Relaxed structures: Ba2SrB2O6

One point defect at a time was put into Ba2SrB2O6: B vacancy; Sr-on-Ba antisite; Cu interstitial. The perfect cell has 33 atoms. Its lattice was held, and the atoms relaxed.

Ba2SrB2O6 (C2/m), relaxed in r2SCAN+rVV10:
{"group": "C2/m", "cell": {"a": 9.803, "b": 5.479, "c": 6.834, "beta": 119.78}, "sites": [["B", "4i", 0.0512, 0.5, 0.7434], ["Ba", "4i", 0.2069, 0, 0.6842], ["O", "4i", 0.2122, 0.5, 0.8336], ["O", "8j", 0.0308, 0.2822, 0.296], ["Sr", "2a", 0, 0, 0]]}

A neutral B vacancy in Ba2SrB2O6 (C2/m), 33-atom cell, spin-polarized, relaxed in r2SCAN:
32
Lattice="-3.4423 0 5.9724 6.3825 0 6.0304 4.9124 8.2415 0.029" pbc="T T T"
B 3.529 5.48 1.551
O 4.195 4.283 1.796
O 4.209 6.674 1.767
Ba 1.804 2.716 1.933
Ba -0.315 0 4.138
Ba 4.575 2.754 4.149
O 2.188 1.196 4.223
O 2.169 4.287 4.251
O 2.173 6.679 4.255
O 7.101 7.045 4.252
B 2.859 0 4.443
B 2.839 5.482 4.491
O 4.119 0 5.017
O -0.805 2.763 5.002
O 4.107 5.479 5.031
Sr 6.344 0 6.011
Sr 1.455 2.711 6.002
Sr 6.368 5.53 6.031
O -0.991 0 6.821
O 3.724 2.757 7.024
O 8.637 5.484 7.053
B 4.999 2.762 7.552
O 0.757 1.14 7.772
O 5.679 1.567 7.769
O 5.665 3.959 7.798
O 5.669 7.102 7.801
Ba 3.233 0 7.903
Ba 3.274 5.525 7.934
Ba 6.045 5.487 10.151
O 3.643 1.563 10.256
O 3.639 3.954 10.252
B 4.309 2.76 10.493

A neutral B vacancy in Ba2SrB2O6 (C2/m), 33-atom cell, spin-polarized, relaxed in PBEsol:
32
Lattice="-3.4163 0 5.9215 6.3365 0 5.9802 4.8764 8.18 0.0294" pbc="T T T"
B 3.51 5.438 1.547
O 4.179 4.239 1.803
O 4.191 6.635 1.769
Ba 1.797 2.685 1.916
Ba -0.316 0 4.102
Ba 4.538 2.735 4.112
O 2.162 1.198 4.173
O 2.14 4.241 4.202
O 2.144 6.638 4.197
O 7.039 6.982 4.203
B 2.835 0 4.4
B 2.81 5.439 4.447
O 4.091 0 4.989
O -0.803 2.742 4.978
O 4.074 5.438 5.007
Sr 6.308 0 5.962
Sr 1.446 2.687 5.958
Sr 6.322 5.493 5.987
O -0.98 0 6.746
O 3.7 2.739 6.952
O 8.576 5.441 6.981
B 4.971 2.742 7.498
O 0.758 1.116 7.714
O 5.651 1.545 7.72
O 5.635 7.064 7.743
Ba 3.216 0 7.834
O 5.639 3.941 7.754
Ba 3.258 5.495 7.866
O 3.604 1.542 10.148
Ba 5.998 5.445 10.063
O 3.6 3.939 10.153
B 4.27 2.741 10.398

A neutral B vacancy in Ba2SrB2O6 (C2/m), 33-atom cell, spin-polarized, relaxed in r2SCAN+rVV10:
32
Lattice="-3.4316 0 5.9098 6.3714 0 5.9721 4.9015 8.219 0.0312" pbc="T T T"
B 3.518 5.465 1.546
O 4.185 4.269 1.788
O 4.195 6.659 1.763
Ba 1.797 2.706 1.906
Ba -0.306 0 4.104
Ba 4.571 2.745 4.112
O 2.19 1.196 4.174
O 2.168 4.273 4.2
O 2.173 6.663 4.204
O 7.092 7.023 4.205
B 2.863 0 4.389
B 2.838 5.466 4.439
O -0.795 2.756 4.949
O 4.124 0 4.963
O 4.107 5.463 4.98
Sr 1.455 2.704 5.943
Sr 6.341 0 5.958
Sr 6.357 5.515 5.974
O -1.009 0 6.772
O 3.713 2.751 6.957
O 8.614 5.469 6.988
B 4.987 2.754 7.487
O 0.751 1.124 7.691
O 5.665 1.56 7.704
O 5.655 3.95 7.729
O 5.652 7.095 7.722
Ba 3.232 0 7.818
Ba 3.267 5.513 7.847
O 3.643 1.556 10.145
O 3.638 3.946 10.141
Ba 6.041 5.474 10.053
B 4.308 2.753 10.38

A neutral Sr-on-Ba antisite in Ba2SrB2O6 (C2/m), 33-atom cell, relaxed in r2SCAN:
33
Lattice="-3.4423 0 5.9724 6.3825 0 6.0304 4.9124 8.2415 0.029" pbc="T T T"
B 3.547 5.515 1.572
O 4.213 4.315 1.796
O 4.209 6.711 1.847
Ba 1.794 2.737 1.92
Sr -0.37 0 4.101
Ba 4.588 2.75 4.126
O 2.086 1.186 4.211
O 2.215 6.723 4.244
O 6.999 7.056 4.24
O 2.194 4.329 4.263
B 2.769 0 4.46
B 2.877 5.523 4.481
O 4.038 0 5.012
O -0.761 2.719 4.971
O 4.151 5.523 5
Sr 6.368 0 6.037
Sr 1.47 2.737 6.002
Sr 6.382 5.504 6.031
O -1.112 0 6.837
O 3.758 2.722 7.005
O 8.671 5.519 7.034
B 0.108 0 7.485
B 5.017 2.727 7.574
O 0.754 1.196 7.783
O 5.679 1.531 7.848
O 5.683 3.927 7.797
O 5.666 7.046 7.812
Ba 3.274 0 7.925
Ba 3.265 5.504 7.921
Ba 6.058 5.492 10.128
O 3.685 1.518 10.245
O 3.664 3.912 10.264
B 4.347 2.718 10.482

A neutral Sr-on-Ba antisite in Ba2SrB2O6 (C2/m), 33-atom cell, relaxed in PBEsol:
33
Lattice="-3.4163 0 5.9215 6.3365 0 5.9802 4.8764 8.18 0.0294" pbc="T T T"
B 3.527 5.474 1.567
O 4.194 4.271 1.798
O 4.191 6.672 1.849
Ba 1.786 2.719 1.905
Sr -0.363 0 4.056
Ba 4.551 2.729 4.091
O 2.064 1.188 4.162
O 2.162 4.282 4.206
O 2.186 6.681 4.191
O 6.941 6.992 4.192
B 2.75 0 4.416
B 2.847 5.478 4.436
O -0.76 2.706 4.946
O 4.016 0 4.98
O 4.116 5.474 4.976
Sr 6.325 0 5.986
Sr 1.459 2.717 5.952
Sr 6.336 5.463 5.981
O -1.107 0 6.774
O 3.733 2.7 6.933
O 8.609 5.48 6.962
B 0.112 0 7.431
B 4.987 2.706 7.518
O 0.76 1.198 7.732
O 5.654 3.909 7.749
O 5.651 1.508 7.799
O 5.636 6.982 7.762
Ba 3.254 0 7.856
Ba 3.246 5.461 7.855
Ba 6.011 5.451 10.042
O 3.647 1.499 10.142
O 3.622 3.898 10.157
B 4.307 2.702 10.387

A neutral Sr-on-Ba antisite in Ba2SrB2O6 (C2/m), 33-atom cell, relaxed in r2SCAN+rVV10:
33
Lattice="-3.4316 0 5.9098 6.3714 0 5.9721 4.9015 8.219 0.0312" pbc="T T T"
B 3.538 5.501 1.566
O 4.204 4.301 1.785
O 4.199 6.696 1.844
Ba 1.791 2.732 1.891
Sr -0.366 0 4.058
Ba 4.583 2.743 4.092
O 2.085 1.185 4.16
O 2.193 4.314 4.211
O 2.211 6.707 4.197
O 6.987 7.034 4.191
B 2.768 0 4.408
B 2.874 5.508 4.431
O -0.753 2.712 4.921
O 4.036 0 4.964
O 4.148 5.507 4.952
Sr 1.471 2.729 5.941
Sr 6.354 0 5.981
Sr 6.373 5.49 5.972
O -1.109 0 6.762
O 3.749 2.713 6.938
O 8.651 5.506 6.969
B 0.109 0 7.414
B 5.008 2.718 7.507
O 0.755 1.195 7.712
O 5.674 3.918 7.726
O 5.656 7.024 7.743
Ba 3.265 0 7.84
O 5.669 1.523 7.785
Ba 3.261 5.487 7.831
Ba 6.053 5.476 10.033
O 3.681 1.513 10.138
O 3.663 3.905 10.152
B 4.344 2.711 10.372

A neutral Cu interstitial in Ba2SrB2O6 (C2/m), 33-atom cell, spin-polarized, relaxed in r2SCAN:
{"group": "P-1", "cell": {"a": 6.893, "b": 8.781, "c": 9.595, "alpha": 111.98, "beta": 104.66, "gamma": 103.42}, "sites": [["B", "2i", 0.1557, 0.8726, 0.6648], ["B", "2i", 0.1898, 0.4373, 0.9886], ["B", "2i", 0.4702, 0.2247, 0.3335], ["Ba", "2i", 0.1507, 0.455, 0.3317], ["Ba", "2i", 0.2549, 0.8593, 0.3137], ["Ba", "2i", 0.4808, 0.7855, 0.9882], ["Cu", "1b", 0, 0, 0.5], ["O", "2i", 0.0483, 0.7143, 0.5246], ["O", "2i", 0.1087, 0.2783, 0.9884], ["O", "2i", 0.1317, 0.4535, 0.8472], ["O", "2i", 0.1847, 0.8815, 0.8154], ["O", "2i", 0.2536, 0.0267, 0.6515], ["O", "2i", 0.3418, 0.5818, 0.1299], ["O", "2i", 0.3646, 0.0701, 0.1877], ["O", "2i", 0.4589, 0.6169, 0.6696], ["O", "2i", 0.4948, 0.2205, 0.4789], ["Sr", "1a", 0, 0, 0], ["Sr", "2i", 0.3127, 0.337, 0.6616]]}

A neutral Cu interstitial in Ba2SrB2O6 (C2/m), 33-atom cell, spin-polarized, relaxed in PBEsol (doubtful):
{"group": "P-1", "cell": {"a": 6.836, "b": 8.713, "c": 9.523, "alpha": 111.99, "beta": 104.67, "gamma": 103.36}, "sites": [["B", "2i", 0.1584, 0.8733, 0.6678], ["B", "2i", 0.1889, 0.4384, 0.9885], ["B", "2i", 0.4677, 0.2221, 0.3333], ["Ba", "2i", 0.1515, 0.4553, 0.3316], ["Ba", "2i", 0.2529, 0.8587, 0.3121], ["Ba", "2i", 0.4822, 0.7862, 0.9884], ["Cu", "1b", 0, 0, 0.5], ["O", "2i", 0.0482, 0.7158, 0.5242], ["O", "2i", 0.1097, 0.2769, 0.9872], ["O", "2i", 0.1309, 0.4558, 0.8462], ["O", "2i", 0.1875, 0.8785, 0.8184], ["O", "2i", 0.2538, 0.0328, 0.6592], ["O", "2i", 0.3393, 0.585, 0.1323], ["O", "2i", 0.3644, 0.0663, 0.1857], ["O", "2i", 0.4622, 0.6169, 0.6686], ["O", "2i", 0.4944, 0.2155, 0.4796], ["Sr", "1a", 0, 0, 0], ["Sr", "2i", 0.3146, 0.3391, 0.6634]]}

A neutral Cu interstitial in Ba2SrB2O6 (C2/m), 33-atom cell, spin-polarized, relaxed in r2SCAN+rVV10:
{"group": "P-1", "cell": {"a": 6.834, "b": 8.733, "c": 9.57, "alpha": 112.08, "beta": 104.74, "gamma": 103.0}, "sites": [["B", "2i", 0.1573, 0.8731, 0.6648], ["B", "2i", 0.1881, 0.4368, 0.9882], ["B", "2i", 0.4708, 0.2245, 0.3332], ["Ba", "2i", 0.1525, 0.4533, 0.3319], ["Ba", "2i", 0.2561, 0.8589, 0.3139], ["Ba", "2i", 0.4805, 0.7852, 0.9889], ["Cu", "1b", 0, 0, 0.5], ["O", "2i", 0.0516, 0.7144, 0.5239], ["O", "2i", 0.1068, 0.277, 0.9871], ["O", "2i", 0.1278, 0.4547, 0.8474], ["O", "2i", 0.1849, 0.8814, 0.8155], ["O", "2i", 0.2565, 0.0279, 0.6521], ["O", "2i", 0.3431, 0.5801, 0.1296], ["O", "2i", 0.3658, 0.0694, 0.1871], ["O", "2i", 0.457, 0.6166, 0.6699], ["O", "2i", 0.4924, 0.2209, 0.4788], ["Sr", "1a", 0, 0, 0], ["Sr", "2i", 0.3104, 0.3372, 0.6622]]}
